Relaxed structures: Im-3m Ta(110) on Pnma IrGe(101)

8 cells of Ta(110) on 2 of IrGe(101), with [3-31] along [010]; the film is strained by +0.7% and −3.8% in the plane and +1.7% along its normal. The learned potential PET-MAD placed the film on the substrate, for up to three pairs of terminations. DFT then relaxed up to 6 Å on each side of the interface, with the rest of the substrate held and the rest of the film rigid, and the same atoms of each slab alone.

The interface (Ge24Ir24Ta40), relaxed in r2SCAN+rVV10:
88
Lattice="7.1016 0 0 0 8.3684 0 0 0 35.84" pbc="T T F"
Ge 0.878 4.125 6.643
Ge 4.429 4.125 6.643
Ge 0.882 0.563 7.176
Ge 4.433 0.563 7.176
Ir 2.655 2.366 7.338
Ir 6.206 2.366 7.338
Ir 0.885 6.476 7.491
Ir 4.436 6.476 7.491
Ir 2.659 -0.001 8.984
Ir 6.21 -0.001 8.984
Ir 0.886 4.107 9.088
Ir 4.436 4.107 9.088
Ge 2.662 5.872 9.084
Ge 6.212 5.872 9.084
Ge 2.664 2.381 9.781
Ge 6.215 2.381 9.781
Ge 0.885 0.283 10.708
Ge 4.436 0.283 10.708
Ge 0.889 5.189 11.364
Ge 4.44 5.189 11.364
Ir 2.664 6.907 11.44
Ir 6.215 6.907 11.44
Ir 0.889 2.697 11.488
Ir 4.44 2.697 11.488
Ir 4.398 0.437 13.21
Ir 0.964 0.453 13.201
Ge 6.221 2.127 13.224
Ir 6.202 4.648 13.171
Ir 2.696 4.738 13.248
Ge 2.678 2.241 13.294
Ge 6.259 7.092 13.83
Ge 2.697 7.121 14.012
Ge 0.881 4.973 14.943
Ge 4.471 5.06 14.961
Ge 0.861 1.526 15.514
Ge 4.419 1.493 15.523
Ir 6.178 3.198 15.503
Ir 2.689 3.215 15.617
Ir 0.731 7.381 15.701
Ir 4.773 7.449 15.754
Ge 2.771 7.143 17.087
Ir 6.025 1.2 17.553
Ir 4.331 5.291 17.629
Ge 6.387 6.963 17.633
Ir 1.368 5.048 17.665
Ge 6.318 3.787 17.783
Ir 1.578 0.701 17.895
Ge 2.902 2.959 17.942
Ta 4.436 7.632 19.673
Ta 1.776 6.626 19.788
Ta 7.066 0.263 19.91
Ta 5.321 2.364 19.862
Ta 0.876 3.397 19.871
Ta 6.209 5.527 19.883
Ta 3.489 4.509 19.981
Ta 2.714 1.371 20.078
Ta 4.899 0.791 22.196
Ta 0.451 1.876 22.245
Ta 1.318 5.015 22.198
Ta 4.012 6.103 22.207
Ta 3.124 2.939 22.321
Ta 5.757 3.954 22.251
Ta 6.647 7.079 22.267
Ta 2.189 8.101 22.265
Ta 7.096 0.298 24.625
Ta 2.658 1.344 24.625
Ta 5.321 2.39 24.625
Ta 0.883 3.436 24.625
Ta 3.546 4.482 24.625
Ta 6.209 5.528 24.625
Ta 1.77 6.574 24.625
Ta 4.433 7.62 24.625
Ta 4.877 0.82 27.018
Ta 0.439 1.866 27.018
Ta 3.102 2.912 27.018
Ta 5.765 3.958 27.018
Ta 1.326 5.004 27.018
Ta 3.989 6.05 27.018
Ta 6.652 7.097 27.018
Ta 2.214 8.143 27.018
Ta 7.097 0.295 29.266
Ta 2.659 1.341 29.266
Ta 5.322 2.387 29.266
Ta 0.883 3.433 29.266
Ta 3.546 4.479 29.266
Ta 6.209 5.525 29.266
Ta 1.771 6.572 29.266
Ta 4.434 7.618 29.266

The strained slab of Im-3m Ta(110) alone (Ta40), relaxed in r2SCAN+rVV10:
40
Lattice="7.1016 0 0 0 8.3684 0 0 0 22.4" pbc="T T F"
Ta 0.44 0.02 6.546
Ta 3.103 1.066 6.546
Ta 5.766 2.112 6.546
Ta 1.327 3.158 6.546
Ta 3.991 4.204 6.545
Ta 6.654 5.25 6.546
Ta 2.215 6.296 6.546
Ta 4.878 7.342 6.546
Ta 5.322 0.543 8.844
Ta 0.883 1.589 8.844
Ta 3.546 2.635 8.844
Ta 6.21 3.681 8.844
Ta 1.771 4.727 8.844
Ta 4.434 5.773 8.844
Ta 7.097 6.819 8.844
Ta 2.659 7.865 8.844
Ta 0.44 0.019 11.201
Ta 3.103 1.066 11.201
Ta 5.766 2.112 11.201
Ta 1.327 3.158 11.201
Ta 3.99 4.204 11.201
Ta 6.654 5.25 11.201
Ta 2.215 6.296 11.201
Ta 4.878 7.342 11.201
Ta 5.322 0.541 13.594
Ta 0.883 1.588 13.594
Ta 3.546 2.634 13.594
Ta 6.21 3.68 13.594
Ta 1.771 4.726 13.594
Ta 4.434 5.772 13.594
Ta 7.097 6.818 13.594
Ta 2.659 7.864 13.594
Ta 0.44 0.017 15.842
Ta 3.103 1.063 15.842
Ta 5.767 2.109 15.842
Ta 1.328 3.155 15.842
Ta 3.991 4.201 15.842
Ta 6.654 5.247 15.842
Ta 2.216 6.293 15.842
Ta 4.879 7.339 15.842
